Relaxed structures from a DFT study of HCOO adsorbed on Ru(0001) precovered with 1.3 PhEt per nm²

They can include metastable forms and reference structures, such as a clean host or a free molecule. Learned potentials proposed many of the starting structures, and made any amorphous part.

A slab (C17H21O2Ru100), relaxed in rev-vdW-DF2 with the first 50 atoms held:
140
Lattice="13.5531 0 0 -6.7765 11.7373 0 0 0 25" pbc="T T F"
Ru 0 1.565 6
Ru 2.711 1.565 6
Ru 5.421 1.565 6
Ru 8.132 1.565 6
Ru 10.842 1.565 6
Ru -1.355 3.912 6
Ru 1.355 3.912 6
Ru 4.066 3.912 6
Ru 6.777 3.912 6
Ru 9.487 3.912 6
Ru -2.711 6.26 6
Ru 0 6.26 6
Ru 2.711 6.26 6
Ru 5.421 6.26 6
Ru 8.132 6.26 6
Ru -4.066 8.607 6
Ru -1.355 8.607 6
Ru 1.355 8.607 6
Ru 4.066 8.607 6
Ru 6.776 8.607 6
Ru -5.421 10.955 6
Ru -2.711 10.955 6
Ru 0 10.955 6
Ru 2.711 10.955 6
Ru 5.421 10.955 6
Ru 1.355 0.782 8.138
Ru 4.066 0.782 8.138
Ru 6.777 0.782 8.138
Ru 9.487 0.782 8.138
Ru 12.198 0.782 8.138
Ru 0 3.13 8.138
Ru 2.711 3.13 8.138
Ru 5.421 3.13 8.138
Ru 8.132 3.13 8.138
Ru 10.843 3.13 8.138
Ru -1.355 5.477 8.138
Ru 1.355 5.477 8.138
Ru 4.066 5.477 8.138
Ru 6.777 5.477 8.138
Ru 9.487 5.477 8.138
Ru -2.711 7.825 8.138
Ru 0 7.825 8.138
Ru 2.711 7.825 8.138
Ru 5.421 7.825 8.138
Ru 8.132 7.825 8.138
Ru -4.066 10.172 8.138
Ru -1.355 10.172 8.138
Ru 1.355 10.172 8.138
Ru 4.066 10.172 8.138
Ru 6.777 10.172 8.138
Ru -1.359 3.914 10.244
Ru -2.705 10.955 10.246
Ru -0.005 1.568 10.286
Ru 2.708 1.567 10.266
Ru 5.426 1.562 10.266
Ru 8.133 1.568 10.279
Ru 10.846 1.567 10.277
Ru 1.364 3.923 10.271
Ru 4.07 3.911 10.263
Ru 6.777 3.913 10.277
Ru 9.492 3.915 10.281
Ru -2.711 6.256 10.29
Ru 0.008 6.254 10.275
Ru 2.717 6.263 10.284
Ru 5.423 6.262 10.277
Ru 8.131 6.261 10.288
Ru -4.059 8.611 10.272
Ru -1.357 8.608 10.263
Ru 1.355 8.613 10.265
Ru 4.065 8.61 10.275
Ru 6.777 8.613 10.27
Ru 2.705 10.946 10.289
Ru -5.422 10.957 10.28
Ru -0.008 10.951 10.277
Ru 5.416 10.953 10.3
Ru 1.353 0.797 12.323
Ru 6.798 0.809 12.338
Ru 9.434 0.772 12.323
Ru 12.203 0.795 12.329
Ru 2.74 3.149 12.322
Ru 8.086 3.123 12.333
Ru 5.421 3.172 12.328
Ru 1.415 5.496 12.341
Ru 4.067 5.469 12.342
Ru 6.778 5.473 12.343
Ru -2.713 7.823 12.331
Ru 0.041 7.826 12.323
Ru 2.707 7.812 12.329
Ru 5.427 7.771 12.319
Ru 8.126 7.787 12.325
Ru 1.365 10.156 12.328
Ru 4.079 0.818 12.368
Ru 0.03 3.129 12.368
Ru -1.35 5.505 12.356
Ru 9.443 5.508 12.357
Ru -1.324 10.13 12.43
Ru -4.078 10.168 12.361
Ru 4.063 10.162 12.384
Ru 6.756 10.173 12.368
Ru 10.797 3.086 12.458
C 5.249 0.061 14.419
C 10.848 4.602 14.4
C 3.93 0.643 14.505
C 11.966 2.421 14.464
C -0.281 3.068 14.509
C -0.223 4.501 14.488
C -1.429 5.291 14.487
C -2.479 9.527 14.476
C -3.827 10.074 14.507
O 4.298 10.134 14.509
O 6.57 10.179 14.499
C -3.993 11.499 14.463
H 9.447 0.606 14.635
C 10.738 3.171 14.603
C -1.306 10.364 14.574
H 6.091 0.712 14.705
H 9.955 5.194 14.672
H 0.146 7.896 14.671
H 1.804 0.161 14.758
H 11.941 1.36 14.756
H 0.712 4.987 14.795
H -2.38 8.477 14.782
H 0.829 10.356 14.843
H 3.817 1.643 14.928
H 0.553 2.514 14.947
H 8.617 3.039 14.907
H -1.406 6.281 14.944
H -4.636 9.461 14.91
C 5.434 10.133 15.062
C 9.544 2.667 15.394
C -0.07 9.957 15.363
C 9.457 1.165 15.597
C 0.115 8.472 15.623
H 8.525 0.899 16.119
H 1.077 8.285 16.121
H 10.3 0.772 16.185
H 5.441 10.09 16.17
H -0.687 8.058 16.253
H -0.106 10.485 16.338
H 9.576 3.159 16.387

A slab (C17H21O2Ru100), relaxed in rev-vdW-DF2 with the first 50 atoms held:
140
Lattice="13.5531 0 0 -6.7765 11.7373 0 0 0 25" pbc="T T F"
Ru 0 1.565 6
Ru 2.711 1.565 6
Ru 5.421 1.565 6
Ru 8.132 1.565 6
Ru 10.842 1.565 6
Ru -1.355 3.912 6
Ru 1.355 3.912 6
Ru 4.066 3.912 6
Ru 6.777 3.912 6
Ru 9.487 3.912 6
Ru -2.711 6.26 6
Ru 0 6.26 6
Ru 2.711 6.26 6
Ru 5.421 6.26 6
Ru 8.132 6.26 6
Ru -4.066 8.607 6
Ru -1.355 8.607 6
Ru 1.355 8.607 6
Ru 4.066 8.607 6
Ru 6.776 8.607 6
Ru -5.421 10.955 6
Ru -2.711 10.955 6
Ru 0 10.955 6
Ru 2.711 10.955 6
Ru 5.421 10.955 6
Ru 1.355 0.782 8.138
Ru 4.066 0.782 8.138
Ru 6.777 0.782 8.138
Ru 9.487 0.782 8.138
Ru 12.198 0.782 8.138
Ru 0 3.13 8.138
Ru 2.711 3.13 8.138
Ru 5.421 3.13 8.138
Ru 8.132 3.13 8.138
Ru 10.843 3.13 8.138
Ru -1.355 5.477 8.138
Ru 1.355 5.477 8.138
Ru 4.066 5.477 8.138
Ru 6.777 5.477 8.138
Ru 9.487 5.477 8.138
Ru -2.711 7.825 8.138
Ru 0 7.825 8.138
Ru 2.711 7.825 8.138
Ru 5.421 7.825 8.138
Ru 8.132 7.825 8.138
Ru -4.066 10.172 8.138
Ru -1.355 10.172 8.138
Ru 1.355 10.172 8.138
Ru 4.066 10.172 8.138
Ru 6.777 10.172 8.138
Ru 0 6.262 10.242
Ru 0.003 1.561 10.293
Ru 2.714 1.564 10.286
Ru 5.431 1.569 10.284
Ru 8.133 1.562 10.273
Ru 10.842 1.567 10.283
Ru -1.351 3.909 10.272
Ru 1.358 3.91 10.263
Ru 4.065 3.912 10.268
Ru 6.777 3.912 10.269
Ru 9.493 3.909 10.261
Ru -2.702 6.263 10.276
Ru 2.713 6.261 10.277
Ru 5.421 6.256 10.287
Ru 8.133 6.257 10.283
Ru -4.068 8.606 10.287
Ru -1.354 8.608 10.267
Ru 1.358 8.6 10.28
Ru 4.071 8.606 10.282
Ru 6.779 8.607 10.284
Ru -5.418 10.96 10.254
Ru -2.71 10.954 10.284
Ru -0.004 10.956 10.26
Ru 2.711 10.954 10.279
Ru 5.42 10.96 10.273
Ru 6.798 0.788 12.334
Ru 9.494 0.773 12.339
Ru -0.013 3.127 12.333
Ru 2.728 3.143 12.318
Ru 5.444 3.124 12.321
Ru 8.139 3.129 12.34
Ru 10.818 3.103 12.329
Ru 6.823 5.449 12.318
Ru 9.46 5.47 12.325
Ru -2.718 7.821 12.347
Ru 8.161 7.772 12.338
Ru 2.709 7.875 12.331
Ru -1.323 10.195 12.32
Ru 1.359 10.214 12.329
Ru 4.013 10.178 12.328
Ru 1.36 0.83 12.388
Ru 4.119 0.806 12.362
Ru 12.153 0.813 12.362
Ru -1.384 5.453 12.374
Ru 1.37 5.464 12.356
Ru 4.096 5.458 12.373
Ru 5.412 7.799 12.367
Ru 0.001 7.873 12.408
Ru -4.042 10.163 12.367
Ru 6.747 10.163 12.364
H 4.536 0.823 14.307
C 1.172 7.03 14.434
C -1.292 7.096 14.425
C -5.499 9.596 14.444
C 6.753 11.691 14.414
C -0.121 4.912 14.478
C 1.159 5.582 14.494
O 4.252 5.598 14.504
C -1.35 5.651 14.52
O 5.356 7.58 14.5
C -0.039 7.818 14.547
C -4.262 10.346 14.523
C 6.779 10.255 14.508
C 2.458 0.057 14.601
C 1.193 0.723 14.561
H 12.583 0.461 14.673
H 2.109 7.534 14.723
H -2.207 7.642 14.715
H 8.084 8.531 14.719
H -0.154 3.856 14.778
H 3.049 2.858 14.857
H 2.023 5.077 14.932
H -2.249 5.184 14.928
H 5.916 9.712 14.894
H -0.857 9.761 14.946
H 1.113 1.735 14.957
H 0.904 9.691 15.015
H -3.401 9.857 14.989
C 3.69 0.785 15.082
C 4.818 6.582 15.063
C -0.011 9.132 15.292
C 3.5 2.195 15.62
H 4.18 0.145 15.842
H 4.473 2.639 15.874
H 4.848 6.567 16.172
H 2.861 2.204 16.516
C -0.079 8.945 16.814
H -1.002 8.422 17.109
H 0.774 8.351 17.175
H -0.056 9.918 17.327

A slab (C17H21O2Ru100), relaxed in rev-vdW-DF2 with the first 50 atoms held:
140
Lattice="13.5531 0 0 -6.7765 11.7373 0 0 0 25" pbc="T T F"
Ru 0 1.565 6
Ru 2.711 1.565 6
Ru 5.421 1.565 6
Ru 8.132 1.565 6
Ru 10.842 1.565 6
Ru -1.355 3.912 6
Ru 1.355 3.912 6
Ru 4.066 3.912 6
Ru 6.777 3.912 6
Ru 9.487 3.912 6
Ru -2.711 6.26 6
Ru 0 6.26 6
Ru 2.711 6.26 6
Ru 5.421 6.26 6
Ru 8.132 6.26 6
Ru -4.066 8.607 6
Ru -1.355 8.607 6
Ru 1.355 8.607 6
Ru 4.066 8.607 6
Ru 6.776 8.607 6
Ru -5.421 10.955 6
Ru -2.711 10.955 6
Ru 0 10.955 6
Ru 2.711 10.955 6
Ru 5.421 10.955 6
Ru 1.355 0.782 8.138
Ru 4.066 0.782 8.138
Ru 6.777 0.782 8.138
Ru 9.487 0.782 8.138
Ru 12.198 0.782 8.138
Ru 0 3.13 8.138
Ru 2.711 3.13 8.138
Ru 5.421 3.13 8.138
Ru 8.132 3.13 8.138
Ru 10.843 3.13 8.138
Ru -1.355 5.477 8.138
Ru 1.355 5.477 8.138
Ru 4.066 5.477 8.138
Ru 6.777 5.477 8.138
Ru 9.487 5.477 8.138
Ru -2.711 7.825 8.138
Ru 0 7.825 8.138
Ru 2.711 7.825 8.138
Ru 5.421 7.825 8.138
Ru 8.132 7.825 8.138
Ru -4.066 10.172 8.138
Ru -1.355 10.172 8.138
Ru 1.355 10.172 8.138
Ru 4.066 10.172 8.138
Ru 6.777 10.172 8.138
Ru -1.359 3.915 10.245
Ru -2.707 10.956 10.241
Ru -0.006 1.568 10.286
Ru 2.706 1.569 10.264
Ru 5.424 1.562 10.269
Ru 8.132 1.568 10.28
Ru 10.845 1.568 10.277
Ru 1.363 3.922 10.27
Ru 4.069 3.911 10.265
Ru 6.776 3.911 10.279
Ru 9.492 3.917 10.282
Ru -2.712 6.257 10.289
Ru 0.006 6.257 10.276
Ru 2.717 6.263 10.285
Ru 5.423 6.261 10.278
Ru 8.131 6.261 10.287
Ru -4.059 8.61 10.272
Ru -1.357 8.609 10.262
Ru 1.354 8.612 10.263
Ru 4.066 8.61 10.275
Ru 6.776 8.613 10.271
Ru 2.707 10.946 10.287
Ru -5.422 10.957 10.282
Ru -0.005 10.954 10.276
Ru 5.416 10.954 10.3
Ru 1.353 0.801 12.323
Ru 6.804 0.803 12.342
Ru 9.436 0.772 12.324
Ru 12.202 0.795 12.328
Ru 8.087 3.123 12.334
Ru 2.741 3.15 12.323
Ru 5.42 3.166 12.33
Ru 1.413 5.498 12.342
Ru 4.069 5.468 12.343
Ru 6.779 5.471 12.343
Ru -2.711 7.824 12.339
Ru 0.04 7.824 12.319
Ru 2.702 7.811 12.33
Ru 5.427 7.772 12.319
Ru 8.12 7.785 12.325
Ru 1.37 10.149 12.325
Ru 4.07 0.815 12.362
Ru 0.032 3.13 12.37
Ru -1.349 5.508 12.36
Ru 9.442 5.512 12.356
Ru -1.313 10.143 12.412
Ru -4.081 10.161 12.358
Ru 4.063 10.163 12.382
Ru 6.756 10.175 12.37
Ru 10.801 3.088 12.454
C -2.67 4.624 14.411
C -2.585 9.455 14.432
C -1.449 11.64 14.434
C 4.056 0.591 14.501
C 11.966 2.423 14.466
C -0.273 3.05 14.512
C -0.191 4.481 14.487
C -1.384 5.293 14.493
C -3.88 10.104 14.504
O 4.29 10.141 14.506
O 6.561 10.188 14.501
C -3.93 11.539 14.463
H 9.439 0.637 14.628
C 10.749 3.192 14.601
C -1.346 10.199 14.551
H 6.222 0.484 14.715
H 9.998 5.227 14.685
H -2.555 8.392 14.726
H 1.901 0.278 14.759
H 11.923 1.363 14.757
H 0.753 4.952 14.789
H 4.024 1.593 14.937
H 0.555 2.482 14.945
H 8.626 3.081 14.901
H -4.734 9.555 14.906
H -1.335 6.284 14.95
H -0.063 8.536 15.002
H 0.762 10.093 14.967
C 5.425 10.143 15.063
C -0.176 9.599 15.295
C 9.548 2.7 15.39
C 9.444 1.197 15.591
H 8.505 0.939 16.104
H 10.278 0.796 16.186
H 5.429 10.102 16.171
H 9.581 3.188 16.384
C -0.327 9.718 16.817
H -0.397 10.773 17.124
H -1.238 9.207 17.164
H 0.535 9.27 17.332

A slab (C17H21O2Ru100), relaxed in rev-vdW-DF2 with the first 50 atoms held:
140
Lattice="13.5531 0 0 -6.7765 11.7373 0 0 0 25" pbc="T T F"
Ru 0 1.565 6
Ru 2.711 1.565 6
Ru 5.421 1.565 6
Ru 8.132 1.565 6
Ru 10.842 1.565 6
Ru -1.355 3.912 6
Ru 1.355 3.912 6
Ru 4.066 3.912 6
Ru 6.777 3.912 6
Ru 9.487 3.912 6
Ru -2.711 6.26 6
Ru 0 6.26 6
Ru 2.711 6.26 6
Ru 5.421 6.26 6
Ru 8.132 6.26 6
Ru -4.066 8.607 6
Ru -1.355 8.607 6
Ru 1.355 8.607 6
Ru 4.066 8.607 6
Ru 6.776 8.607 6
Ru -5.421 10.955 6
Ru -2.711 10.955 6
Ru 0 10.955 6
Ru 2.711 10.955 6
Ru 5.421 10.955 6
Ru 1.355 0.782 8.138
Ru 4.066 0.782 8.138
Ru 6.777 0.782 8.138
Ru 9.487 0.782 8.138
Ru 12.198 0.782 8.138
Ru 0 3.13 8.138
Ru 2.711 3.13 8.138
Ru 5.421 3.13 8.138
Ru 8.132 3.13 8.138
Ru 10.843 3.13 8.138
Ru -1.355 5.477 8.138
Ru 1.355 5.477 8.138
Ru 4.066 5.477 8.138
Ru 6.777 5.477 8.138
Ru 9.487 5.477 8.138
Ru -2.711 7.825 8.138
Ru 0 7.825 8.138
Ru 2.711 7.825 8.138
Ru 5.421 7.825 8.138
Ru 8.132 7.825 8.138
Ru -4.066 10.172 8.138
Ru -1.355 10.172 8.138
Ru 1.355 10.172 8.138
Ru 4.066 10.172 8.138
Ru 6.777 10.172 8.138
Ru 9.482 3.913 10.242
Ru 1.354 8.612 10.244
Ru -0.001 1.57 10.271
Ru 2.71 1.569 10.276
Ru 5.419 1.57 10.263
Ru 8.133 1.568 10.265
Ru 10.837 1.565 10.274
Ru -1.354 3.913 10.281
Ru 1.363 3.911 10.3
Ru 4.07 3.909 10.287
Ru 6.782 3.913 10.278
Ru -2.709 6.263 10.264
Ru 0.006 6.261 10.284
Ru 2.706 6.261 10.275
Ru 5.419 6.263 10.277
Ru 8.13 6.259 10.269
Ru -4.071 8.606 10.264
Ru -1.362 8.617 10.274
Ru 4.063 8.614 10.28
Ru 6.78 8.608 10.278
Ru -5.422 10.958 10.277
Ru -2.716 10.96 10.286
Ru -0.006 10.956 10.276
Ru 2.711 10.951 10.289
Ru 5.423 10.956 10.289
Ru 1.354 0.733 12.321
Ru 12.213 0.741 12.327
Ru 4.074 0.769 12.332
Ru 6.736 0.787 12.322
Ru 9.491 0.774 12.342
Ru 5.411 3.115 12.327
Ru -1.36 5.49 12.322
Ru 1.353 5.489 12.333
Ru 4.115 5.465 12.321
Ru 6.742 5.502 12.345
Ru -2.741 7.85 12.322
Ru 5.47 7.815 12.33
Ru 8.131 7.86 12.332
Ru -4.065 10.163 12.342
Ru -1.408 10.201 12.344
Ru 6.781 10.166 12.345
Ru 0.027 3.131 12.371
Ru 2.72 3.133 12.384
Ru 8.096 3.101 12.409
Ru 10.862 3.117 12.359
Ru 9.484 5.51 12.364
Ru -0.037 7.818 12.367
Ru 2.761 7.803 12.422
Ru 1.351 10.201 12.367
Ru 4.114 10.201 12.353
C 9.388 2.415 14.428
C 8.246 4.599 14.441
C 1.436 7.072 14.419
C 10.681 3.065 14.503
O 0.234 3.151 14.502
O 2.506 3.153 14.512
C 8.146 3.156 14.548
C 10.727 4.501 14.461
C 9.516 5.288 14.505
C 0.179 7.793 14.509
C 0.209 9.229 14.483
C 2.693 9.187 14.453
C 1.457 9.948 14.505
C 2.712 7.747 14.564
H 9.358 1.351 14.719
H 7.351 5.176 14.729
H 1.416 6.006 14.705
H 3.617 9.715 14.742
H -1.881 4.979 14.756
H -0.701 9.767 14.781
H 11.536 2.519 14.904
H 3.912 6.004 14.936
H 9.548 6.29 14.941
H -0.689 7.29 14.942
H 6.868 1.488 14.992
H 6.046 3.049 14.993
H 4.798 7.534 15.024
H 1.478 10.939 14.967
C 1.37 3.137 15.067
C 6.985 2.547 15.3
C 3.837 7.052 15.293
H 1.364 3.11 16.175
C 7.159 2.64 16.822
C 3.642 7.07 16.815
H 8.072 2.12 17.149
H 7.234 3.689 17.146
H 2.705 6.568 17.098
H 3.601 8.102 17.195
H 6.301 2.184 17.339
H 4.471 6.554 17.321
